Relaxed surfaces of BeGeN2 (Pna21)

Miller indices refer to the conventional cell with roughly a = 5.1 Å, b = 5.9 Å, c = 4.8 Å. A slab's termination, or an adsorbate's site, needn't be the most stable one. Unless it was free, the lattice is the bulk crystal's, which may come from another functional.

A (010) slab (12 Be, 12 Ge and 24 N atoms), relaxed in r2SCAN with the first 24 atoms held:
48
Lattice="4.8376 0 0 0 5.1441 0 0 0 30.2316" pbc="T T F"
Be 0.002 0.413 11.425
N 1.773 0.38 11.378
Ge 2.42 2.109 11.422
N 4.286 2.113 11.469
Be 0.002 2.985 12.9
N 1.773 2.952 12.948
Ge 2.42 4.681 12.904
N 4.286 4.685 12.856
N 4.191 2.192 14.331
Ge 0.001 0.463 14.375
N 1.867 0.459 14.422
Be 2.421 2.159 14.378
N 1.867 3.031 15.809
Ge 0.001 3.035 15.857
Be 2.421 4.731 15.853
N 4.191 4.764 15.901
Be 0.002 0.413 17.331
N 1.773 0.38 17.284
Ge 2.42 2.109 17.328
N 4.286 2.113 17.375
Be 0.002 2.985 18.807
Ge 2.42 4.681 18.81
N 4.286 4.685 18.763
N 1.773 2.952 18.854
N 1.687 2.918 7.043
N 4.254 4.619 7.004
Be 0.117 3.126 7.214
Ge 2.495 4.451 7.194
Ge 4.834 0.473 8.433
Be 2.411 2.13 8.397
N 4.182 2.19 8.41
N 1.859 0.471 8.486
N 1.869 3.028 9.908
Ge 0.002 3.04 9.957
Be 2.428 4.726 9.97
N 4.196 4.774 9.995
N 4.196 2.202 20.237
Ge 0.002 0.468 20.275
N 1.869 0.456 20.323
Be 2.428 2.154 20.262
N 1.859 3.043 21.746
Ge 4.834 3.045 21.798
Be 2.411 4.702 21.834
N 4.182 4.762 21.821
Be 0.117 0.554 23.018
Ge 2.495 1.879 23.038
N 1.687 0.346 23.189
N 4.254 2.047 23.228

A (120) slab (24 Be, 24 Ge and 48 N atoms), relaxed in r2SCAN with the first 32 atoms held:
96
Lattice="4.8376 0 0 0 11.863 0 0 0 27.6888" pbc="T T F"
N 1.867 0.078 12.113
Be 0.002 5.948 12.129
Be 0.002 8.913 12.13
N 1.773 8.908 12.072
Ge 0.001 0.058 12.156
Ge 0.001 3.026 12.152
N 1.867 2.999 12.191
N 1.773 5.895 12.153
N 4.286 7.444 12.937
Be 2.421 1.53 12.998
Be 2.421 4.495 12.999
N 4.191 4.548 12.974
Ge 2.42 7.417 12.976
Ge 2.42 10.385 12.971
N 4.286 10.365 13.015
N 4.191 1.535 13.056
N 1.773 1.506 14.633
Be 0.002 1.511 14.691
Ge 0.001 4.519 14.717
N 1.867 4.539 14.674
Ge 0.001 7.487 14.713
Be 0.002 10.409 14.69
N 1.773 10.357 14.714
N 1.867 7.46 14.752
Ge 2.42 0.015 15.537
N 4.286 0.042 15.498
Ge 2.42 2.983 15.532
N 4.191 9.009 15.536
N 4.286 2.964 15.576
Be 2.421 5.992 15.559
N 4.191 5.997 15.617
Be 2.421 8.957 15.56
N 1.847 3.022 7.05
N 1.692 11.834 7.002
N 1.871 5.95 7.129
N 1.689 8.815 7.064
Ge 0.151 6.023 7.18
Ge 0.112 2.992 7.271
Be 0.139 8.925 7.268
Be 0.119 11.821 7.284
Be 2.394 7.479 7.696
Ge 2.374 10.293 7.742
Ge 2.38 1.415 7.792
N 4.246 1.417 7.813
Be 2.395 4.504 7.762
N 4.136 4.494 7.817
N 4.16 7.517 7.813
N 4.259 10.396 7.798
N 1.762 4.448 9.519
N 1.775 1.437 9.587
Be 0.027 1.474 9.632
Be 0.029 4.472 9.644
Ge 0.011 7.475 9.605
N 1.859 7.493 9.589
Ge 0.021 10.425 9.596
N 1.876 10.413 9.628
Be 2.411 0.015 10.416
N 4.192 0.093 10.406
Ge 2.411 2.956 10.405
N 4.288 2.986 10.357
Ge 2.403 5.94 10.399
N 4.276 5.902 10.431
Be 2.405 8.948 10.417
N 4.18 8.944 10.489
N 1.761 5.961 17.199
N 1.869 0.056 17.332
Ge 4.83 0.085 17.284
N 1.774 2.948 17.283
Be 4.83 3.027 17.272
Be 4.824 5.956 17.272
N 1.857 9.003 17.258
Ge 4.822 8.964 17.29
Be 2.447 10.432 18.044
Be 2.445 1.567 18.057
N 4.194 1.604 18.102
Ge 2.44 4.479 18.093
N 4.295 4.491 18.061
Ge 2.43 7.429 18.084
N 4.278 7.412 18.1
N 4.181 10.457 18.17
N 1.827 1.624 19.876
Ge 4.799 1.626 19.897
N 1.84 4.508 19.891
Ge 4.793 4.611 19.947
N 1.742 7.387 19.876
N 1.717 10.41 19.872
Be 4.813 10.4 19.927
Be 4.813 7.426 19.993
Ge 2.531 0.05 20.417
Be 2.538 3.083 20.405
Be 2.558 5.979 20.421
Ge 2.57 8.882 20.508
N 4.266 0.02 20.639
N 4.108 6.089 20.624
N 4.289 8.954 20.56
N 4.11 3.07 20.687

A (100) slab (12 Be, 12 Ge and 24 N atoms), relaxed in r2SCAN with the first 24 atoms held:
48
Lattice="4.8376 0 0 0 5.9063 0 0 0 27.6863" pbc="T T F"
Ge 0.001 0.736 10.448
N 1.867 0.783 10.444
N 1.773 3.645 10.365
Be 0.002 3.692 10.398
Be 2.421 0.739 12.144
Ge 2.42 3.689 12.094
N 4.286 3.736 12.098
N 4.191 0.692 12.177
N 1.773 5.215 12.937
Ge 0.001 2.217 13.02
N 1.867 2.17 13.016
Be 0.002 5.167 12.97
Be 2.421 2.214 14.716
N 4.191 2.262 14.749
N 4.286 5.123 14.671
Ge 2.42 5.171 14.666
N 1.773 3.645 15.509
Be 0.002 3.692 15.542
Ge 0.001 0.736 15.592
N 1.867 0.783 15.588
Ge 2.42 3.689 17.238
N 4.286 3.736 17.243
Be 2.421 0.739 17.288
N 4.191 0.692 17.321
N 4.271 3.732 7.038
N 4.123 0.643 7.068
Ge 2.527 3.704 7.163
Be 2.574 0.723 7.28
Be 4.817 5.214 7.715
Ge 4.794 2.116 7.775
N 1.832 2.155 7.794
N 1.748 5.227 7.78
Be 2.464 2.216 9.633
N 4.21 2.262 9.602
N 4.291 5.109 9.57
Ge 2.445 5.171 9.563
Ge 0.026 2.217 18.124
N 1.872 2.156 18.116
Be 0.045 5.169 18.054
N 1.791 5.215 18.084
N 4.167 2.274 19.906
Ge 2.375 5.07 19.912
N 4.251 5.109 19.892
Be 2.398 2.261 19.972
Be 0.156 3.676 20.407
Ge 0.108 0.75 20.523
N 1.853 0.779 20.649
N 1.705 3.596 20.618
